Relaxed structures from a DFT study of Al at the Σ9 (114)[1-10] symmetric tilt grain boundary in fcc Cu

They can include metastable forms and reference structures, such as a clean host or a free molecule. Learned potentials proposed many of the starting structures, and made any amorphous part.

A bicrystal and its third vector (AlCu215), relaxed in r2SCAN:
216
Lattice="10.1135 0 0 5.0567 10.727 -0.0019 0.0001 -0.004 22.9291" pbc="T T T"
Cu 5.691 7.979 0.036
Cu 8.219 7.979 0.036
Cu 10.748 7.979 0.036
Cu 13.276 7.98 0.036
Cu 3.163 4.633 0.6
Cu 5.691 4.632 0.599
Cu 8.219 4.632 0.599
Cu 10.748 4.633 0.6
Cu 0.635 0.578 1.013
Cu 3.163 0.578 1.013
Cu 5.691 0.577 1.014
Cu 8.22 0.577 1.014
Cu 4.428 6.591 1.576
Cu 6.955 6.592 1.577
Cu 9.483 6.591 1.576
Cu 12.012 6.592 1.577
Cu 4.428 9.206 2.003
Cu 6.956 9.206 2.003
Cu 9.484 9.206 2.003
Cu 12.013 9.207 2.004
Cu 3.163 2.74 2.141
Cu 5.692 2.741 2.141
Cu 8.22 2.74 2.141
Cu 10.748 2.74 2.141
Cu 3.163 5.027 3.019
Cu 5.692 5.027 3.018
Cu 8.22 5.027 3.018
Cu 10.749 5.027 3.019
Cu 1.899 0.829 3.15
Cu 4.427 0.83 3.151
Cu 6.956 0.83 3.152
Cu 9.485 0.83 3.151
Cu 5.692 7.461 3.563
Cu 8.22 7.461 3.563
Cu 10.748 7.461 3.563
Cu 13.278 7.461 3.563
Cu 1.899 3.253 4.212
Cu 4.428 3.255 4.215
Cu 6.956 3.256 4.215
Cu 9.484 3.255 4.215
Cu 5.692 9.756 4.289
Cu 8.22 9.756 4.289
Cu 10.748 9.758 4.29
Cu 13.278 9.758 4.29
Cu 4.429 5.731 5.03
Cu 6.956 5.732 5.03
Cu 9.484 5.731 5.03
Cu 12.013 5.73 5.033
Cu 3.164 1.403 5.233
Cu 5.692 1.404 5.235
Cu 8.22 1.404 5.235
Cu 10.749 1.403 5.233
Cu 4.43 8.043 5.727
Cu 6.956 8.043 5.725
Cu 9.483 8.043 5.727
Cu 12.013 8.046 5.722
Cu 3.164 3.952 6.228
Cu 5.692 3.956 6.23
Cu 8.22 3.956 6.23
Cu 10.749 3.952 6.228
Cu 6.956 10.352 6.429
Cu 9.484 10.353 6.431
Cu 12.013 10.355 6.433
Cu 14.542 10.353 6.431
Cu 1.9 2.098 7.249
Cu 4.428 2.102 7.249
Cu 6.956 2.107 7.25
Cu 9.485 2.102 7.249
Cu 3.17 6.327 7.168
Cu 5.695 6.33 7.169
Cu 8.218 6.33 7.169
Cu 10.743 6.327 7.168
Cu 5.696 8.621 7.895
Cu 8.217 8.621 7.895
Cu 10.742 8.628 7.894
Cu 13.285 8.628 7.894
Cu 4.433 4.524 8.314
Cu 6.957 4.533 8.316
Cu 9.48 4.524 8.314
Cu 12.013 4.513 8.311
Cu 0.636 0.326 8.444
Cu 3.164 0.326 8.444
Cu 5.692 0.334 8.445
Cu 8.221 0.334 8.445
Cu 3.166 2.607 9.325
Cu 5.694 2.616 9.327
Cu 8.219 2.616 9.327
Cu 10.747 2.607 9.325
Cu 4.447 6.875 9.466
Cu 6.957 6.877 9.467
Cu 9.467 6.875 9.465
Al 12.014 6.882 9.471
Cu 6.957 9.487 9.886
Cu 9.481 9.493 9.888
Cu 12.014 9.503 9.893
Cu 14.546 9.493 9.888
Cu 3.171 4.768 10.459
Cu 5.697 4.773 10.459
Cu 8.217 4.772 10.459
Cu 10.743 4.768 10.459
Cu 0.638 0.719 10.867
Cu 3.163 0.719 10.867
Cu 5.69 0.721 10.867
Cu 8.224 0.721 10.867
Cu 5.696 8.112 11.44
Cu 8.218 8.112 11.44
Cu 10.744 8.116 11.445
Cu 13.283 8.116 11.445
Cu 1.9 2.735 11.505
Cu 4.429 2.732 11.508
Cu 6.957 2.731 11.51
Cu 9.485 2.732 11.508
Cu 4.433 6.091 12.068
Cu 6.957 6.093 12.066
Cu 9.481 6.091 12.068
Cu 12.014 6.09 12.072
Cu 6.957 10.146 12.487
Cu 9.485 10.146 12.486
Cu 12.014 10.15 12.488
Cu 14.542 10.146 12.486
Cu 3.164 4.127 13.045
Cu 5.693 4.129 13.042
Cu 8.221 4.129 13.042
Cu 10.75 4.127 13.045
Cu 3.164 1.513 13.474
Cu 5.692 1.513 13.476
Cu 8.221 1.513 13.476
Cu 10.749 1.513 13.474
Cu 4.43 7.98 13.617
Cu 6.957 7.981 13.617
Cu 9.483 7.98 13.617
Cu 12.013 7.983 13.62
Cu 4.427 5.692 14.486
Cu 6.956 5.692 14.484
Cu 9.486 5.692 14.485
Cu 12.013 5.692 14.488
Cu 5.693 9.891 14.622
Cu 8.22 9.891 14.622
Cu 10.748 9.892 14.623
Cu 13.278 9.892 14.623
Cu 1.9 3.257 15.032
Cu 4.429 3.257 15.032
Cu 6.957 3.257 15.031
Cu 9.484 3.257 15.032
Cu 5.692 7.46 15.688
Cu 8.22 7.46 15.688
Cu 10.748 7.461 15.689
Cu 13.278 7.461 15.689
Cu 1.9 0.964 15.761
Cu 4.427 0.964 15.761
Cu 6.956 0.964 15.76
Cu 9.486 0.964 15.761
Cu 3.164 4.985 16.499
Cu 5.693 4.985 16.497
Cu 8.22 4.985 16.497
Cu 10.748 4.985 16.499
Cu 4.428 9.314 16.701
Cu 6.956 9.314 16.7
Cu 9.484 9.314 16.701
Cu 12.013 9.314 16.7
Cu 3.164 2.674 17.199
Cu 5.692 2.674 17.199
Cu 8.22 2.674 17.199
Cu 10.749 2.674 17.199
Cu 4.428 6.759 17.701
Cu 6.956 6.759 17.7
Cu 9.483 6.759 17.701
Cu 12.013 6.759 17.7
Cu 0.635 0.363 17.899
Cu 3.163 0.363 17.9
Cu 5.692 0.363 17.899
Cu 8.22 0.363 17.899
Cu 4.429 4.385 18.638
Cu 6.956 4.385 18.638
Cu 9.483 4.385 18.638
Cu 12.013 4.385 18.639
Cu 5.692 8.613 18.714
Cu 8.22 8.613 18.714
Cu 10.748 8.613 18.713
Cu 13.277 8.613 18.713
Cu 1.899 2.091 19.365
Cu 4.427 2.091 19.366
Cu 6.956 2.091 19.366
Cu 9.484 2.091 19.366
Cu 3.163 6.184 19.779
Cu 5.692 6.184 19.78
Cu 8.219 6.184 19.779
Cu 10.748 6.184 19.779
Cu 6.956 10.383 19.911
Cu 9.484 10.383 19.911
Cu 12.012 10.383 19.91
Cu 14.541 10.383 19.91
Cu 4.428 8.096 20.786
Cu 6.956 8.096 20.787
Cu 9.484 8.096 20.787
Cu 12.012 8.096 20.786
Cu 3.163 3.835 20.925
Cu 5.692 3.836 20.926
Cu 8.22 3.835 20.926
Cu 10.748 3.835 20.925
Cu 0.635 1.22 21.352
Cu 3.163 1.22 21.352
Cu 5.691 1.22 21.353
Cu 8.22 1.22 21.352
Cu 4.427 5.932 21.915
Cu 6.956 5.933 21.916
Cu 9.484 5.932 21.915
Cu 12.012 5.932 21.915
Cu 6.956 9.987 22.33
Cu 9.484 9.987 22.33
Cu 12.012 9.987 22.33
Cu 14.541 9.987 22.33
Cu 1.899 2.61 22.891
Cu 4.427 2.609 22.891
Cu 6.956 2.609 22.892
Cu 9.484 2.609 22.891

A bicrystal and its third vector (Cu216), relaxed in r2SCAN:
216
Lattice="10.1135 0 0 5.0567 10.727 0 0 0 22.91" pbc="T T T"
Cu 5.689 7.977 0.038
Cu 8.217 7.977 0.038
Cu 10.746 7.977 0.038
Cu 13.274 7.977 0.038
Cu 3.16 4.629 0.599
Cu 5.689 4.629 0.599
Cu 8.217 4.629 0.599
Cu 10.746 4.629 0.599
Cu 0.632 0.576 1.012
Cu 3.16 0.576 1.012
Cu 5.689 0.576 1.012
Cu 8.217 0.576 1.012
Cu 4.425 6.588 1.577
Cu 6.953 6.588 1.577
Cu 9.481 6.588 1.577
Cu 12.01 6.588 1.577
Cu 4.425 9.205 2.003
Cu 6.953 9.205 2.003
Cu 9.481 9.205 2.003
Cu 12.01 9.205 2.003
Cu 3.16 2.738 2.141
Cu 5.689 2.738 2.141
Cu 8.217 2.738 2.141
Cu 10.746 2.738 2.141
Cu 3.16 5.025 3.018
Cu 5.689 5.025 3.018
Cu 8.217 5.025 3.018
Cu 10.746 5.025 3.018
Cu 1.896 0.828 3.149
Cu 4.425 0.828 3.149
Cu 6.953 0.828 3.149
Cu 9.481 0.828 3.149
Cu 5.689 7.461 3.561
Cu 8.217 7.461 3.561
Cu 10.746 7.461 3.561
Cu 13.274 7.461 3.561
Cu 1.896 3.256 4.214
Cu 4.425 3.256 4.214
Cu 6.953 3.256 4.214
Cu 9.481 3.256 4.214
Cu 5.689 9.755 4.289
Cu 8.217 9.755 4.289
Cu 10.746 9.755 4.289
Cu 13.274 9.755 4.289
Cu 4.425 5.734 5.027
Cu 6.953 5.734 5.027
Cu 9.481 5.734 5.027
Cu 12.01 5.734 5.027
Cu 3.16 1.404 5.229
Cu 5.689 1.404 5.229
Cu 8.217 1.404 5.229
Cu 10.746 1.404 5.229
Cu 4.425 8.045 5.728
Cu 6.953 8.045 5.728
Cu 9.481 8.045 5.728
Cu 12.01 8.045 5.728
Cu 3.16 3.96 6.226
Cu 5.689 3.96 6.226
Cu 8.217 3.96 6.226
Cu 10.746 3.96 6.226
Cu 6.953 10.356 6.428
Cu 9.481 10.356 6.428
Cu 12.01 10.356 6.428
Cu 14.538 10.356 6.428
Cu 1.896 2.108 7.241
Cu 4.425 2.108 7.241
Cu 6.953 2.108 7.241
Cu 9.481 2.108 7.241
Cu 3.16 6.335 7.166
Cu 5.689 6.335 7.166
Cu 8.217 6.335 7.166
Cu 10.746 6.335 7.166
Cu 5.689 8.629 7.894
Cu 8.217 8.629 7.894
Cu 10.746 8.629 7.894
Cu 13.274 8.629 7.894
Cu 4.425 4.536 8.306
Cu 6.953 4.536 8.306
Cu 9.481 4.536 8.306
Cu 12.01 4.536 8.306
Cu 0.632 0.339 8.437
Cu 3.16 0.339 8.437
Cu 5.689 0.339 8.437
Cu 8.217 0.339 8.437
Cu 3.16 2.625 9.314
Cu 5.689 2.625 9.314
Cu 8.217 2.625 9.314
Cu 10.746 2.625 9.314
Cu 4.425 6.885 9.452
Cu 6.953 6.885 9.452
Cu 9.481 6.885 9.452
Cu 12.01 6.885 9.452
Cu 6.953 9.502 9.878
Cu 9.481 9.502 9.878
Cu 12.01 9.502 9.878
Cu 14.538 9.502 9.878
Cu 3.16 4.787 10.443
Cu 5.689 4.787 10.443
Cu 8.217 4.787 10.443
Cu 10.746 4.787 10.443
Cu 0.632 0.734 10.856
Cu 3.16 0.734 10.856
Cu 5.689 0.734 10.856
Cu 8.217 0.734 10.856
Cu 5.689 8.113 11.417
Cu 8.217 8.113 11.417
Cu 10.746 8.113 11.417
Cu 13.274 8.113 11.417
Cu 1.896 2.75 11.493
Cu 4.425 2.75 11.493
Cu 6.953 2.75 11.493
Cu 9.481 2.75 11.493
Cu 4.425 6.098 12.054
Cu 6.953 6.098 12.054
Cu 9.481 6.098 12.054
Cu 12.01 6.098 12.054
Cu 6.953 10.151 12.467
Cu 9.481 10.151 12.467
Cu 12.01 10.151 12.467
Cu 14.538 10.151 12.467
Cu 3.16 4.139 13.032
Cu 5.689 4.139 13.032
Cu 8.217 4.139 13.032
Cu 10.746 4.139 13.032
Cu 3.16 1.522 13.458
Cu 5.689 1.522 13.458
Cu 8.217 1.522 13.458
Cu 10.746 1.522 13.458
Cu 4.425 7.989 13.596
Cu 6.953 7.989 13.596
Cu 9.481 7.989 13.596
Cu 12.01 7.989 13.596
Cu 4.425 5.702 14.473
Cu 6.953 5.702 14.473
Cu 9.481 5.702 14.473
Cu 12.01 5.702 14.473
Cu 5.689 9.899 14.604
Cu 8.217 9.899 14.604
Cu 10.746 9.899 14.604
Cu 13.274 9.899 14.604
Cu 1.896 3.266 15.016
Cu 4.425 3.266 15.016
Cu 6.953 3.266 15.016
Cu 9.481 3.266 15.016
Cu 1.896 0.971 15.744
Cu 4.425 0.971 15.744
Cu 6.953 0.971 15.744
Cu 9.481 0.971 15.744
Cu 5.689 7.471 15.669
Cu 8.217 7.471 15.669
Cu 10.746 7.471 15.669
Cu 13.274 7.471 15.669
Cu 3.16 4.993 16.482
Cu 5.689 4.993 16.482
Cu 8.217 4.993 16.482
Cu 10.746 4.993 16.482
Cu 4.425 9.323 16.684
Cu 6.953 9.323 16.684
Cu 9.481 9.323 16.684
Cu 12.01 9.323 16.684
Cu 3.16 2.682 17.183
Cu 5.689 2.682 17.183
Cu 8.217 2.682 17.183
Cu 10.746 2.682 17.183
Cu 4.425 6.767 17.681
Cu 6.953 6.767 17.681
Cu 9.481 6.767 17.681
Cu 12.01 6.767 17.681
Cu 0.632 0.371 17.883
Cu 3.16 0.371 17.883
Cu 5.689 0.371 17.883
Cu 8.217 0.371 17.883
Cu 4.425 4.392 18.621
Cu 6.953 4.392 18.621
Cu 9.481 4.392 18.621
Cu 12.01 4.392 18.621
Cu 5.689 8.619 18.696
Cu 8.217 8.619 18.696
Cu 10.746 8.619 18.696
Cu 13.274 8.619 18.696
Cu 1.896 2.098 19.349
Cu 4.425 2.098 19.349
Cu 6.953 2.098 19.349
Cu 9.481 2.098 19.349
Cu 3.16 6.191 19.761
Cu 5.689 6.191 19.761
Cu 8.217 6.191 19.761
Cu 10.746 6.191 19.761
Cu 6.953 10.388 19.892
Cu 9.481 10.388 19.892
Cu 12.01 10.388 19.892
Cu 14.538 10.388 19.892
Cu 4.425 8.102 20.769
Cu 6.953 8.102 20.769
Cu 9.481 8.102 20.769
Cu 12.01 8.102 20.769
Cu 3.16 3.842 20.907
Cu 5.689 3.842 20.907
Cu 8.217 3.842 20.907
Cu 10.746 3.842 20.907
Cu 0.632 1.225 21.333
Cu 3.16 1.225 21.333
Cu 5.689 1.225 21.333
Cu 8.217 1.225 21.333
Cu 4.425 5.94 21.898
Cu 6.953 5.94 21.898
Cu 9.481 5.94 21.898
Cu 12.01 5.94 21.898
Cu 6.953 9.993 22.311
Cu 9.481 9.993 22.311
Cu 12.01 9.993 22.311
Cu 14.538 9.993 22.311
Cu 1.896 2.614 22.872
Cu 4.425 2.614 22.872
Cu 6.953 2.614 22.872
Cu 9.481 2.614 22.872

A bicrystal and its third vector (AlCu53), relaxed in r2SCAN:
54
Lattice="2.5284 0 0 0 10.727 -0.0014 0 -0.003 22.9733" pbc="T T T"
Cu 0.634 7.975 0.024
Cu 0.634 4.64 0.602
Cu 0.634 0.576 1.016
Cu 1.898 6.598 1.578
Cu 1.898 9.204 2.001
Cu 0.634 2.745 2.141
Cu 0.634 5.033 3.026
Cu 1.898 0.833 3.152
Cu 0.634 7.464 3.569
Cu 1.898 3.252 4.212
Cu 0.634 9.763 4.293
Cu 1.898 5.732 5.041
Cu 0.634 1.404 5.241
Cu 1.898 8.05 5.727
Cu 0.634 3.95 6.226
Cu 1.898 10.353 6.444
Cu 0.634 6.329 7.181
Cu 1.898 2.099 7.258
Cu 0.634 8.633 7.913
Cu 1.898 4.495 8.311
Cu 0.634 0.333 8.461
Cu 0.634 2.602 9.345
Al 1.898 6.894 9.492
Cu 1.898 9.523 9.924
Cu 0.635 4.777 10.464
Cu 0.634 0.732 10.901
Cu 1.898 2.75 11.524
Cu 0.634 8.124 11.478
Cu 1.899 6.087 12.103
Cu 1.898 10.153 12.517
Cu 0.634 4.127 13.074
Cu 0.634 1.519 13.497
Cu 1.898 7.982 13.654
Cu 1.898 5.691 14.516
Cu 0.634 9.896 14.65
Cu 1.898 3.259 15.063
Cu 0.634 7.459 15.724
Cu 1.898 0.967 15.79
Cu 0.634 4.988 16.532
Cu 1.898 9.317 16.729
Cu 0.634 2.677 17.232
Cu 1.898 6.761 17.74
Cu 0.634 0.365 17.932
Cu 1.898 4.387 18.677
Cu 0.634 8.618 18.747
Cu 1.898 2.093 19.403
Cu 0.634 6.187 19.819
Cu 1.898 10.388 19.949
Cu 1.898 8.101 20.822
Cu 0.634 3.834 20.968
Cu 0.634 1.224 21.395
Cu 1.898 5.933 21.953
Cu 1.899 9.99 22.371
Cu 1.898 2.614 22.939

A bicrystal and its third vector (Cu54), relaxed in r2SCAN:
{"group": "Pnnm", "cell": {"a": 10.727, "b": 22.929, "c": 2.528}, "sites": [["Cu", "2c", 0, 0.5, 0], ["Cu", "4g", 0.0052, 0.8436, 0], ["Cu", "4g", 0.0067, 0.2514, 0.5], ["Cu", "4g", 0.0535, 0.934, 0.5], ["Cu", "4g", 0.0545, 0.4053, 0.5], ["Cu", "4g", 0.1078, 0.6627, 0], ["Cu", "4g", 0.1192, 0.0218, 0], ["Cu", "4g", 0.136, 0.3187, 0], ["Cu", "4g", 0.1593, 0.5629, 0.5], ["Cu", "4g", 0.1731, 0.1126, 0.5], ["Cu", "4g", 0.1814, 0.7762, 0], ["Cu", "4g", 0.1967, 0.2058, 0], ["Cu", "4g", 0.2154, 0.4694, 0], ["Cu", "4g", 0.2184, 0.8817, 0]]}
